Relaxed point defects in Zn4In2O7 (P63/mmc)

Each is one defect in a periodic cell, named by the atoms that it adds and removes. Nearby atoms may have rearranged, and its site needn't be the most stable one. Unless it was free, the lattice is the bulk crystal's, which may come from another functional.

Zn in place of one O atom (In36O125Zn73, charge +1, atomic moments summing to 0.7 μB), loosely relaxed in r2SCAN:
234
Lattice="10.163 0 0 5.0815 8.8014 0 0 0 33.0084" pbc="T T T"
O 5.086 4.894 0.947
O 3.393 1.954 0.968
O 6.766 1.951 0.962
O 10.16 1.957 0.97
O 8.462 4.898 0.962
O 11.857 4.898 0.967
O 6.778 7.817 0.963
O 10.163 7.825 1.021
O 13.542 7.821 0.962
Zn 3.394 1.917 2.893
Zn 6.732 1.915 2.887
Zn 10.149 1.955 2.901
Zn 5.075 4.891 2.873
Zn 8.476 4.924 2.887
Zn 11.825 4.916 2.893
Zn 6.81 7.827 2.889
Zn 13.496 7.813 2.886
Zn 10.154 7.819 2.974
O 1.697 2.938 3.405
O 8.437 2.939 3.394
O 5.071 8.782 3.396
O 6.776 0.002 3.546
O 5.07 2.941 3.471
O 3.384 5.861 3.471
O 6.761 5.867 3.469
O 3.372 0.005 3.554
O 10.153 5.851 3.553
Zn 1.885 3.047 5.292
Zn 8.238 3.043 5.277
Zn 5.069 8.554 5.278
Zn 5.072 2.96 5.411
Zn 3.404 5.852 5.41
Zn 6.746 5.852 5.406
Zn 10.151 5.866 5.523
Zn 8.467 8.795 5.524
Zn 11.83 8.784 5.513
O 3.405 2.024 6.028
O 6.729 2.008 6.029
O 8.378 4.866 6.027
O 11.922 4.877 6.026
O 6.72 7.761 6.028
O 10.15 7.814 6.021
O 13.579 7.764 6.028
O 5.071 4.885 6.076
Zn 10.14 1.947 6.523
O 3.345 0.016 8.025
O 10.151 0.388 8.025
O 8.792 2.728 8.023
O 11.504 2.736 8.022
O 10.147 5.82 8.019
O 6.791 0.006 8.056
In 3.273 2.01 8.208
In 6.859 2.002 8.208
In 8.454 4.765 8.203
In 11.843 4.77 8.208
In 5.071 4.886 8.233
In 6.666 7.879 8.205
In 13.639 7.877 8.21
In 10.145 7.811 8.255
O 5.069 2.882 8.492
O 6.805 5.888 8.494
O 13.498 5.886 8.493
In 10.153 1.958 9.382
O 3.258 1.945 10.404
O 6.864 1.942 10.406
O 8.51 4.778 10.405
O 11.781 4.784 10.404
O 10.14 7.809 10.411
O 6.702 7.915 10.406
O 13.588 7.907 10.408
O 5.07 4.883 10.471
Zn 5.06 2.919 10.92
Zn 6.776 5.868 10.915
Zn 13.528 5.857 10.921
Zn 10.14 5.84 11.035
Zn 8.436 8.798 11.033
Zn 11.857 8.8 11.029
O 10.138 1.941 11.336
Zn 1.886 3.045 11.323
Zn 8.228 3.043 11.328
Zn 5.059 8.541 11.326
O 5.073 2.903 12.895
O 6.789 5.875 12.894
O 13.521 5.875 12.896
O 10.155 5.876 12.976
O 8.472 8.79 12.976
O 11.837 8.79 12.972
O 1.77 2.978 13.207
O 8.376 2.98 13.21
O 5.074 8.698 13.21
Zn 5.072 4.882 13.491
Zn 3.451 1.922 13.611
Zn 6.701 1.921 13.609
Zn 10.157 1.953 13.568
Zn 8.451 4.959 13.611
Zn 11.86 4.962 13.611
Zn 6.823 7.771 13.609
Zn 10.154 7.819 13.582
Zn 13.484 7.776 13.609
O 5.072 4.885 15.447
O 3.406 1.93 15.537
O 6.743 1.931 15.533
O 10.161 1.955 15.51
O 8.476 4.92 15.536
O 11.842 4.919 15.537
O 6.805 7.814 15.535
O 10.155 7.819 15.517
O 13.513 7.809 15.533
In 8.467 2.934 16.535
In 11.854 2.932 16.538
In 5.08 8.8 16.535
In 5.076 2.933 16.56
In 6.77 5.866 16.552
In 10.16 5.877 16.605
In 13.546 5.865 16.56
In 8.475 8.796 16.605
In 11.84 8.792 16.589
O 1.686 0.984 17.59
O 5.081 0.974 17.615
O 8.47 0.98 17.564
O 3.387 3.913 17.566
O 6.77 3.916 17.55
O 10.165 3.902 17.589
O 5.081 6.84 17.551
O 8.466 6.845 17.616
O 11.852 6.85 17.616
Zn 8.458 0.972 19.512
Zn 3.38 3.907 19.519
Zn 6.779 3.915 19.498
Zn 5.086 6.847 19.498
Zn 1.707 0.984 19.553
Zn 5.085 0.97 19.569
Zn 10.183 3.912 19.551
Zn 8.485 6.852 19.569
Zn 11.851 6.854 19.57
O 8.461 2.933 20.022
O 5.092 2.95 20.023
O 3.407 5.868 20.022
O 6.764 5.861 20.039
O 5.076 8.793 20.024
O 3.389 0.002 20.103
O 6.787 0.008 20.108
O 1.71 2.938 20.109
O 10.169 5.863 20.101
Zn 0.008 0.009 21.967
Zn 5.102 2.948 21.966
Zn 8.479 2.935 21.966
Zn 3.411 5.878 21.965
Zn 6.786 5.873 21.981
Zn 3.384 0 22.08
Zn 6.792 0.011 22.08
Zn 1.691 2.928 22.082
Zn 10.164 5.855 22.077
O 1.65 0.945 22.563
O 8.537 1.017 22.58
O 5.088 1.05 22.553
O 6.796 3.915 22.586
O 10.116 3.883 22.562
O 3.477 3.964 22.57
O 8.43 6.819 22.564
O 11.923 6.815 22.55
O 5.095 6.862 22.587
O 6.787 0.009 24.441
O 1.733 2.954 24.42
O 3.404 0.007 24.489
O 10.18 5.872 24.484
In 8.481 0.985 24.744
In 3.425 3.935 24.731
In 6.808 3.919 24.72
In 5.105 6.872 24.721
In 1.719 1.003 24.771
In 5.099 0.989 24.763
In 10.199 3.915 24.771
In 8.489 6.853 24.78
In 11.873 6.857 24.758
O 0.023 0.023 25.033
O 5.113 2.947 25.013
O 8.499 2.942 25.033
O 3.414 5.892 25.013
O 6.787 5.875 24.958
O 5.096 0.928 26.921
O 8.418 0.947 26.944
O 1.77 1.027 26.927
O 3.361 3.896 26.932
O 10.245 3.952 26.926
O 8.529 6.879 26.934
O 11.82 6.885 26.918
O 6.796 3.929 26.98
O 5.107 6.852 26.981
Zn 0 0.002 27.43
Zn 5.098 2.947 27.429
Zn 8.472 2.932 27.43
Zn 3.404 5.875 27.427
Zn 3.415 0.013 27.528
Zn 1.727 2.952 27.542
Zn 6.789 5.874 27.468
Zn 10.189 5.884 27.528
Zn 11.854 8.8 27.541
O 0.014 0.02 29.403
O 5.088 2.932 29.408
O 8.499 2.931 29.403
O 6.799 5.878 29.442
O 13.55 5.871 29.407
O 3.396 0.008 29.469
O 6.777 0 29.485
O 1.701 2.937 29.481
O 10.173 5.87 29.468
Zn 3.409 3.92 29.948
Zn 6.8 3.904 29.919
Zn 5.089 6.859 29.915
Zn 1.691 0.977 29.964
Zn 5.086 1.006 29.97
Zn 8.488 0.983 29.951
Zn 10.162 3.911 29.964
Zn 8.473 6.848 29.964
Zn 11.883 6.836 29.97
O 1.696 0.979 31.92
O 5.08 0.975 31.923
O 8.473 0.981 31.91
O 3.389 3.914 31.907
O 6.782 3.906 31.89
O 10.163 3.917 31.92
O 11.851 6.849 31.923
O 5.079 6.856 31.889
O 8.483 6.856 31.921
In 0.001 0 32.929
In 6.772 0 32.927
In 5.083 2.938 32.919
In 8.468 2.937 32.93
In 11.856 2.935 32.929
In 3.391 5.871 32.917
In 6.775 5.87 32.899
In 10.161 5.873 32.94
In 8.472 8.801 32.939

Zn in place of one O atom (In36O125Zn73, charge +3, atomic moments summing to 0.7 μB), loosely relaxed in r2SCAN:
234
Lattice="10.163 0 0 5.0815 8.8014 0 0 0 33.0084" pbc="T T T"
In 8.471 8.798 -0.002
O 6.8 1.998 0.948
O 3.372 1.984 0.964
O 5.095 4.889 0.998
O 6.748 7.793 0.976
O 10.162 7.817 1.019
O 13.56 7.817 1.007
O 8.62 4.776 1.082
O 11.725 4.813 1.099
Zn 10.161 3.671 1.942
Zn 3.362 1.98 2.92
Zn 6.753 1.984 2.905
Zn 6.756 7.816 2.934
Zn 5.074 4.866 2.956
Zn 10.137 7.844 2.965
Zn 13.522 7.833 2.966
Zn 8.322 5.029 3.088
Zn 11.962 5.04 3.125
O 3.35 0.019 3.443
O 6.76 0.026 3.448
O 8.486 2.997 3.404
O 11.788 3.002 3.388
Zn 10.131 1.764 3.518
O 5.059 2.927 3.483
O 3.448 5.908 3.54
O 6.692 5.907 3.542
O 10.141 5.85 3.516
O 5.068 8.65 3.529
Zn 6.757 0.009 5.411
Zn 8.438 8.795 5.407
O 10.152 1.916 5.505
Zn 5.067 2.921 5.465
Zn 8.47 2.932 5.511
Zn 11.838 2.924 5.508
Zn 3.399 5.874 5.535
Zn 6.716 5.865 5.531
Zn 10.135 5.868 5.531
Zn 5.062 8.742 5.593
O 11.866 4.883 5.935
O 3.367 1.93 5.961
O 6.764 1.939 5.969
O 5.057 4.865 6.033
O 8.413 4.886 5.954
O 6.799 7.81 6.035
O 13.478 7.821 6.031
O 10.139 7.885 5.994
O 11.637 2.812 7.845
O 10.137 0.187 7.893
O 8.648 2.821 7.861
O 10.141 5.848 7.944
O 5.054 2.871 8.09
O 13.501 5.86 8.129
In 3.288 1.965 8.155
In 6.829 1.98 8.159
In 8.457 4.811 8.185
In 11.82 4.8 8.172
In 5.049 4.852 8.244
O 6.764 5.852 8.156
In 6.696 7.84 8.218
In 10.139 7.824 8.181
In 13.571 7.848 8.216
O 6.762 0.011 8.424
O 8.425 8.798 8.422
In 10.143 1.941 8.882
O 3.309 2.018 10.347
O 8.455 4.825 10.347
O 11.814 4.827 10.334
O 6.794 2.02 10.353
O 5.05 4.869 10.394
O 6.666 7.812 10.387
O 10.133 7.751 10.381
O 13.6 7.812 10.383
O 10.138 1.95 10.875
Zn 8.441 8.787 10.913
Zn 11.824 8.791 10.91
Zn 5.05 2.915 10.98
Zn 6.744 5.85 10.979
Zn 10.133 5.85 10.995
Zn 13.52 5.849 10.976
Zn 1.8 3.006 11.181
Zn 8.315 2.997 11.183
Zn 5.051 8.651 11.197
O 5.052 2.91 12.92
O 10.132 5.845 12.934
O 13.516 5.847 12.916
O 6.758 5.852 12.92
O 8.439 8.794 12.873
O 11.83 8.792 12.87
O 8.406 2.945 13.077
O 11.861 2.948 13.073
O 15.215 8.761 13.091
Zn 3.386 1.916 13.549
Zn 10.131 1.96 13.547
Zn 5.056 4.868 13.526
Zn 6.78 7.79 13.545
Zn 10.134 7.822 13.501
Zn 13.48 7.79 13.54
Zn 6.713 1.913 13.555
Zn 8.438 4.911 13.583
Zn 11.824 4.915 13.573
O 10.164 7.814 15.441
O 3.393 1.936 15.483
O 6.761 1.937 15.484
O 10.161 1.953 15.489
O 5.079 4.881 15.462
O 8.47 4.897 15.506
O 11.852 4.903 15.495
O 6.793 7.811 15.48
O 13.523 7.804 15.469
In 1.694 2.924 16.517
In 5.081 2.925 16.537
In 8.47 2.925 16.534
In 6.776 5.862 16.542
In 10.17 5.872 16.534
In 13.546 5.866 16.525
In 5.083 8.797 16.498
In 8.475 8.795 16.528
In 11.851 8.784 16.522
O 8.471 0.951 17.541
O 3.379 3.913 17.541
O 6.776 3.905 17.54
O 5.072 6.854 17.531
O 1.698 0.971 17.58
O 5.088 0.951 17.556
O 10.183 3.914 17.553
O 11.854 6.849 17.596
O 8.492 6.857 17.558
Zn 5.112 0.94 19.499
Zn 8.488 0.935 19.483
Zn 1.728 0.98 19.541
Zn 3.378 3.939 19.485
Zn 6.807 3.907 19.492
Zn 10.229 3.932 19.496
Zn 5.079 6.88 19.472
Zn 8.534 6.874 19.497
Zn 11.866 6.852 19.56
O 5.071 2.921 19.924
O 8.524 2.913 19.927
O 6.796 5.911 19.925
O 0.018 0 20.096
O 3.422 0.002 20.129
O 6.802 0.009 20.138
O 1.725 2.95 20.143
O 3.421 5.878 20.076
O 10.18 5.866 20.132
Zn 4.988 2.884 21.828
Zn 8.63 2.867 21.831
Zn 6.801 6.025 21.827
Zn 0.031 0.02 22.047
Zn 3.426 5.881 22.027
Zn 3.418 0.014 22.095
Zn 6.807 0.023 22.108
Zn 1.718 2.952 22.113
O 6.804 3.926 22.114
Zn 10.164 5.851 22.103
O 1.704 0.968 22.616
O 5.101 1.083 22.64
O 8.533 1.056 22.648
O 3.502 3.932 22.646
O 5.145 6.832 22.649
O 8.417 6.821 22.645
O 11.91 6.828 22.598
O 10.107 3.878 22.652
In 6.823 3.917 24.109
O 6.808 0.037 24.607
O 1.728 2.989 24.612
O 3.451 0.004 24.709
O 10.168 5.863 24.671
In 1.735 1.005 24.8
In 5.123 1.072 24.844
In 8.496 1.062 24.839
In 3.494 3.893 24.827
In 5.181 6.82 24.815
In 8.438 6.823 24.849
In 11.88 6.858 24.782
O 0.019 0.007 24.909
In 10.129 3.887 24.864
O 3.435 5.879 24.996
O 5.314 3.066 25.136
O 6.808 5.656 25.114
O 8.309 3.053 25.15
O 1.745 1.019 26.985
O 5.103 0.953 27.006
O 8.479 0.968 27.024
O 3.379 3.885 27.011
O 10.22 3.924 27.033
O 5.134 6.881 27.025
O 8.524 6.886 27.016
O 11.838 6.882 26.971
Zn 3.416 5.885 27.432
Zn 0.036 0.017 27.5
Zn 5.115 2.945 27.525
Zn 8.467 2.944 27.538
Zn 6.809 5.867 27.525
Zn 3.418 0.017 27.558
Zn 6.795 0.009 27.552
Zn 1.724 2.947 27.585
O 6.797 3.92 27.594
Zn 10.192 5.888 27.559
O 13.549 5.888 29.424
O 0.026 0.016 29.492
O 3.389 0.013 29.533
O 5.02 2.894 29.544
O 10.183 5.871 29.543
O 6.802 5.969 29.539
O 11.877 8.8 29.533
O 1.721 2.935 29.563
O 8.548 2.896 29.588
Zn 6.772 3.937 29.76
Zn 3.42 3.961 29.938
Zn 5.083 6.846 29.899
Zn 1.701 0.973 29.996
Zn 5.089 0.98 30.01
Zn 8.502 0.961 29.973
Zn 10.187 3.906 29.977
Zn 11.889 6.84 29.991
Zn 8.48 6.862 30
O 3.407 3.985 31.935
O 6.73 3.972 31.854
O 5.047 6.792 31.893
O 1.618 0.983 32.016
O 5.08 0.96 31.986
O 8.545 0.973 32.008
O 10.18 3.872 31.996
O 8.457 6.832 31.993
O 11.887 6.831 31.984
In 8.344 2.972 32.725
In 1.807 2.959 32.808
In 5.085 2.945 32.92
In 6.742 5.864 32.892
In 10.167 5.925 32.914
In 5.074 8.655 32.873
In 6.77 0.003 32.999
In 3.397 5.87 32.989

In in place of one O atom (In37O125Zn72, charge +1), loosely relaxed in r2SCAN:
234
Lattice="10.163 0 0 5.0815 8.8014 0 0 0 33.0084" pbc="T T T"
O 3.37 2.005 0.949
O 6.734 1.984 0.913
O 10.161 1.976 0.916
O 5.04 4.896 0.947
O 8.43 4.896 0.917
O 11.874 4.889 0.933
O 6.741 7.841 0.887
O 13.536 7.824 0.921
O 10.148 7.855 0.916
Zn 6.681 1.975 2.83
Zn 10.19 1.973 2.833
Zn 8.414 4.864 2.845
Zn 6.721 7.839 2.8
Zn 10.137 7.842 2.838
Zn 13.532 7.775 2.841
Zn 3.372 2.025 2.879
Zn 5.006 4.856 2.88
Zn 11.914 4.851 2.853
O 10.172 5.848 3.229
O 3.342 0.033 3.309
O 8.434 2.879 3.337
O 6.708 5.88 3.296
O 6.775 0.021 3.362
O 10.118 0.011 3.38
O 5.054 2.939 3.594
O 11.84 2.94 3.562
O 13.527 5.869 3.587
Zn 10.302 5.792 5.109
Zn 3.269 0.105 5.209
Zn 8.452 2.736 5.233
Zn 6.614 5.911 5.193
Zn 10.041 0.049 5.292
Zn 6.887 0.1 5.265
O 8.457 4.884 5.429
Zn 11.81 2.911 5.545
O 10.157 7.828 5.516
Zn 5.072 2.937 5.584
Zn 13.53 5.892 5.578
O 6.722 7.853 5.753
O 10.081 1.926 6.037
O 3.355 1.875 6.095
O 6.819 1.929 6.113
O 5.135 4.947 6.095
O 11.754 4.915 6.101
O 13.509 7.896 6.056
In 8.452 4.737 7.42
In 10.197 7.894 7.521
In 6.366 7.909 7.834
O 5.05 2.92 8.111
O 13.49 5.94 8.139
O 11.711 2.852 8.166
In 9.983 1.725 8.331
In 3.323 1.842 8.306
In 11.737 4.9 8.324
In 5.127 4.957 8.314
O 7.014 5.929 8.334
O 9.923 5.974 8.284
In 13.691 8.011 8.305
O 8.365 8.529 8.307
In 6.83 1.932 8.36
O 11.696 8.664 8.598
O 8.49 3.172 8.666
In 8.466 6.762 9.794
O 10.19 1.883 10.528
O 3.367 1.963 10.454
O 6.733 1.959 10.524
O 5.029 4.865 10.468
O 11.867 4.87 10.467
O 13.615 7.828 10.487
O 6.823 7.762 10.728
O 10.021 7.732 10.832
Zn 8.467 2.977 11.013
O 8.451 5.032 10.975
Zn 11.811 8.767 10.987
Zn 5.073 2.914 11.092
Zn 11.818 2.905 11.069
Zn 13.546 5.909 11.061
Zn 5.083 8.795 11.171
Zn 3.359 0.225 11.342
Zn 10.403 5.738 11.413
Zn 6.495 5.757 11.395
O 5.041 2.928 13.033
O 8.453 2.905 12.993
O 11.851 2.939 13.02
O 13.529 5.866 13.008
O 11.846 8.785 12.966
O 10.147 -0.001 13.098
O 3.361 0.04 13.222
O 10.214 5.837 13.284
O 6.686 5.851 13.268
Zn 6.772 1.927 13.583
Zn 10.129 1.973 13.61
Zn 8.445 4.841 13.602
Zn 10.184 7.841 13.641
Zn 13.514 7.839 13.613
Zn 3.358 2.001 13.69
Zn 4.982 4.844 13.693
Zn 11.919 4.847 13.704
Zn 6.74 7.839 13.677
O 6.748 1.949 15.524
O 10.155 1.965 15.548
O 8.454 4.88 15.549
O 13.525 7.813 15.547
O 3.365 1.971 15.604
O 5.028 4.873 15.602
O 11.869 4.873 15.613
O 6.76 7.839 15.6
O 10.148 7.837 15.574
In 3.374 0.002 16.628
In 6.757 0.002 16.591
In 10.143 0.007 16.596
In 5.065 2.925 16.63
In 8.453 2.934 16.58
In 6.763 5.867 16.58
In 10.145 5.87 16.587
In 11.837 2.931 16.652
In 13.531 5.873 16.657
O 1.672 0.984 17.644
O 5.077 0.975 17.635
O 8.448 0.982 17.598
O 3.372 3.905 17.649
O 6.767 3.911 17.591
O 10.139 3.918 17.625
O 8.458 6.838 17.622
O 5.073 6.856 17.604
O 11.833 6.859 17.631
Zn 8.441 0.974 19.546
Zn 6.775 3.928 19.527
Zn 5.084 6.871 19.542
Zn 1.696 1.011 19.595
Zn 5.078 0.975 19.589
Zn 3.379 3.917 19.581
Zn 10.163 3.946 19.573
Zn 8.475 6.87 19.573
Zn 11.841 6.871 19.582
O 8.453 2.94 20.042
O 5.092 2.953 20.046
O 13.56 5.89 20.043
O 3.38 0.015 20.111
O 6.774 0.015 20.127
O 10.143 0.013 20.053
O 11.853 2.961 20.135
O 6.76 5.875 20.06
O 10.156 5.888 20.118
Zn 10.146 0.019 21.989
Zn 8.47 2.937 21.977
Zn 5.095 2.951 21.981
Zn 3.403 5.883 21.979
Zn 6.776 5.877 21.997
Zn 3.355 0.017 22.081
Zn 6.778 0.008 22.094
Zn 11.826 2.945 22.099
Zn 10.151 5.872 22.088
O 1.626 0.959 22.568
O 8.517 1.025 22.598
O 5.071 1.053 22.551
O 6.786 3.921 22.597
O 10.093 3.9 22.57
O 3.473 3.973 22.577
O 8.414 6.834 22.564
O 11.916 6.817 22.56
O 5.086 6.871 22.596
O 6.774 0.014 24.433
O 1.717 2.968 24.405
O 3.382 0.023 24.476
O 10.17 5.887 24.477
In 5.083 0.993 24.749
In 3.413 3.939 24.732
In 6.8 3.924 24.724
In 5.095 6.879 24.724
In 1.697 1.018 24.769
In 8.464 0.991 24.76
In 10.183 3.931 24.77
In 8.477 6.868 24.763
In 11.865 6.863 24.764
O 10.169 0.029 25.045
O 8.49 2.947 25.044
O 5.104 2.951 25.016
O 3.406 5.895 25.023
O 6.779 5.881 24.97
O 5.09 0.933 26.904
O 1.762 1.036 26.919
O 3.348 3.899 26.927
O 10.238 3.959 26.919
O 8.53 6.89 26.913
O 11.812 6.897 26.914
O 8.406 0.956 26.952
O 6.784 3.936 26.977
O 5.099 6.859 26.978
Zn 10.154 0.005 27.426
Zn 5.086 2.945 27.413
Zn 8.463 2.941 27.426
Zn 3.398 5.877 27.416
Zn 6.79 5.883 27.439
Zn 3.41 0.018 27.498
Zn 6.755 0.008 27.534
Zn 1.716 2.954 27.533
Zn 10.184 5.888 27.5
O 3.386 0.025 29.438
O 10.166 0.043 29.395
O 5.074 2.95 29.384
O 8.483 2.96 29.395
O 6.79 5.906 29.41
O 10.16 5.891 29.44
O 13.535 5.896 29.386
O 6.766 0.022 29.474
O 11.847 2.956 29.469
Zn 1.688 0.991 29.942
Zn 5.075 1.021 29.948
Zn 8.475 1.016 29.922
Zn 3.394 3.948 29.905
Zn 6.774 3.945 29.89
Zn 10.153 3.938 29.949
Zn 5.082 6.877 29.886
Zn 11.86 6.856 29.948
Zn 8.466 6.87 29.953
O 1.687 1 31.888
O 5.053 1.006 31.89
O 8.451 1.001 31.884
O 3.377 3.934 31.857
O 6.752 3.933 31.856
O 10.146 3.942 31.897
O 5.061 6.858 31.853
O 8.46 6.865 31.898
O 11.835 6.856 31.895
In 3.371 0.025 32.902
In 6.755 0.018 32.884
In 10.141 0.017 32.874
In 5.058 2.963 32.868
In 8.447 2.956 32.892
In 11.846 2.957 32.869
In 6.75 5.88 32.874
In 10.145 5.884 32.926
In 13.538 5.883 32.866

In in place of one O atom (In37O125Zn72, charge +3), loosely relaxed in r2SCAN:
234
Lattice="10.163 0 0 5.0815 8.8014 0 0 0 33.0084" pbc="T T T"
O 3.351 1.997 0.934
O 6.832 2.002 0.927
O 8.6 4.775 1.046
O 11.721 4.764 1.043
O 5.095 4.887 0.996
O 6.754 7.813 0.979
O 10.174 7.825 1.024
O 13.585 7.825 0.991
In 10.094 3.145 1.704
Zn 3.358 1.98 2.906
Zn 6.788 1.969 2.916
Zn 6.782 7.781 2.935
Zn 5.082 4.847 2.962
Zn 13.537 7.798 2.956
Zn 10.18 7.853 2.986
Zn 8.407 5.023 3.071
Zn 11.881 4.998 3.058
O 3.359 0.017 3.437
O 8.543 2.967 3.418
O 11.787 2.965 3.444
O 6.804 0.019 3.494
O 5.072 2.908 3.487
O 3.407 5.851 3.473
O 6.73 5.861 3.528
O 10.157 5.896 3.559
O 5.088 8.548 3.609
Zn 10.195 1.642 3.724
Zn 3.409 5.855 5.442
Zn 8.453 8.795 5.403
Zn 6.773 0.012 5.495
Zn 5.065 2.912 5.493
Zn 8.465 2.935 5.548
Zn 6.752 5.849 5.515
O 10.161 1.888 5.644
Zn 11.857 2.943 5.562
Zn 10.155 5.896 5.569
Zn 5.086 8.662 5.679
O 3.361 1.909 5.993
O 6.784 1.965 5.966
O 5.053 4.908 6.044
O 8.43 4.871 5.984
O 11.914 4.892 6.005
O 10.12 7.882 6.014
O 13.512 7.74 6.065
O 6.849 7.78 6.08
O 10.159 0.134 7.921
O 8.632 2.81 7.949
O 11.671 2.834 7.908
O 10.147 5.852 7.915
O 5.059 2.895 7.979
O 6.764 0.01 8.093
In 3.313 1.966 8.196
In 6.81 1.985 8.22
In 8.481 4.803 8.227
In 11.831 4.827 8.217
In 5.051 4.868 8.239
In 10.136 7.82 8.229
In 13.565 7.837 8.246
O 6.786 5.834 8.25
In 6.737 7.82 8.252
O 13.508 5.86 8.548
O 3.359 0.009 8.571
In 10.169 1.908 8.862
O 3.331 2.047 10.382
O 6.775 1.976 10.377
O 5.091 4.828 10.417
O 8.473 4.831 10.386
O 11.752 4.815 10.381
O 6.662 7.808 10.424
O 10.196 7.758 10.401
O 13.557 7.904 10.408
O 10.142 1.943 10.86
Zn 13.525 5.85 10.914
Zn 8.44 8.794 10.918
Zn 5.051 2.919 11.039
Zn 6.745 5.841 10.987
Zn 11.832 8.793 11.009
Zn 10.135 5.847 11.051
Zn 1.784 3.011 11.191
Zn 8.335 2.981 11.175
Zn 5.049 8.666 11.212
O 6.744 0 12.949
O 6.76 5.859 12.934
O 13.51 5.861 12.876
O 8.445 8.798 12.88
O 5.055 2.916 12.971
O 10.132 5.864 12.981
O 8.411 2.942 13.077
O 11.856 2.942 13.092
O 15.214 8.767 13.11
Zn 5.045 4.9 13.526
Zn 10.124 7.837 13.533
Zn 3.383 1.918 13.575
Zn 6.714 1.926 13.591
Zn 10.132 1.959 13.574
Zn 8.434 4.912 13.59
Zn 11.833 4.918 13.579
Zn 6.791 7.798 13.555
Zn 13.482 7.785 13.56
O 3.391 1.932 15.502
O 6.759 1.938 15.513
O 10.155 1.956 15.511
O 5.068 4.891 15.463
O 8.464 4.897 15.513
O 11.849 4.903 15.505
O 6.792 7.812 15.488
O 10.151 7.823 15.475
O 13.519 7.806 15.491
In 1.69 2.928 16.531
In 5.075 2.928 16.535
In 8.465 2.929 16.541
In 6.771 5.867 16.537
In 10.159 5.875 16.548
In 13.543 5.866 16.542
In 15.24 8.795 16.51
In 8.471 8.791 16.558
In 11.844 8.791 16.552
O 3.387 3.907 17.545
O 6.766 3.912 17.545
O 5.079 6.848 17.542
O 1.691 0.969 17.561
O 5.08 0.968 17.59
O 8.469 0.967 17.559
O 10.164 3.914 17.562
O 8.474 6.845 17.589
O 11.847 6.848 17.594
Zn 1.728 0.965 19.503
Zn 5.106 0.96 19.543
Zn 8.473 0.972 19.501
Zn 3.394 3.911 19.488
Zn 6.782 3.914 19.489
Zn 10.174 3.937 19.502
Zn 8.5 6.85 19.543
Zn 5.088 6.857 19.486
Zn 11.854 6.858 19.552
O 1.709 2.938 20.042
O 5.09 2.946 20.025
O 8.476 2.939 20.031
O 3.411 5.863 20.031
O 6.773 5.867 20.023
O 5.096 8.798 20.043
O 3.401 0.001 20.116
O 6.801 0.007 20.117
O 10.175 5.86 20.121
Zn 0.026 0.024 21.976
Zn 5.084 2.932 21.955
Zn 8.523 2.913 21.963
Zn 11.851 2.931 21.975
Zn 3.407 5.879 21.964
Zn 6.799 5.883 21.952
Zn 3.398 0.006 22.085
Zn 6.805 0.015 22.086
Zn 10.17 5.845 22.09
O 1.659 1.018 22.602
O 8.55 1.015 22.614
O 5.102 1.055 22.582
O 10.175 3.842 22.624
O 3.41 3.916 22.598
O 6.796 3.914 22.564
O 8.426 6.813 22.585
O 11.928 6.816 22.57
O 5.106 6.85 22.599
O 3.406 0.008 24.49
O 6.799 0.012 24.499
O 10.181 5.871 24.504
In 3.408 3.92 24.725
In 6.793 3.914 24.671
In 5.114 6.857 24.726
In 1.718 0.996 24.764
In 5.102 0.989 24.779
In 8.49 0.992 24.777
In 10.17 3.919 24.797
In 8.486 6.853 24.785
In 11.881 6.852 24.763
O 0.024 0.011 25.031
O 1.713 2.954 25.035
O 3.421 5.873 25.018
O 8.467 2.95 25.08
O 5.108 2.955 25.063
O 6.793 5.852 25.054
O 5.098 0.914 26.942
O 8.547 6.892 26.945
O 11.823 6.883 26.932
O 1.769 0.965 26.99
O 8.435 0.953 27.006
O 3.391 3.921 27.031
O 10.177 3.97 27.03
O 5.101 6.861 27.001
O 6.791 3.917 27.08
Zn 0.027 0.002 27.432
Zn 5.089 2.929 27.413
Zn 3.408 5.886 27.417
Zn 6.798 5.885 27.417
Zn 3.419 0.006 27.55
Zn 1.718 2.942 27.467
Zn 8.465 2.936 27.469
Zn 10.188 5.905 27.543
Zn 11.854 8.791 27.543
O 0.024 0.004 29.439
O 5.083 2.901 29.421
O 6.811 5.917 29.422
O 13.545 5.903 29.419
O 3.407 0 29.518
O 1.716 2.93 29.506
O 8.472 2.92 29.522
O 10.177 5.891 29.515
O 11.858 8.791 29.513
Zn 3.442 3.954 29.813
Zn 6.738 3.961 29.755
Zn 8.496 0.938 29.875
Zn 1.7 0.964 29.908
Zn 10.174 3.92 29.865
Zn 5.094 6.839 29.875
Zn 5.093 0.993 29.997
Zn 11.888 6.839 29.995
Zn 8.471 6.85 29.993
O 3.471 3.989 31.848
O 6.685 3.996 31.815
O 8.527 0.929 31.915
O 1.643 0.95 31.939
O 10.166 3.886 31.886
O 5.084 6.796 31.877
O 5.089 0.97 31.967
O 8.46 6.824 31.98
O 11.887 6.82 31.983
In 8.317 2.941 32.509
In 1.841 2.953 32.602
In 5.086 8.684 32.847
In 6.763 5.863 32.938
In 10.17 5.907 32.929
In 5.089 2.938 32.959
In 3.414 5.865 32.962
In 8.48 8.798 33.001
In 11.862 8.798 32.993
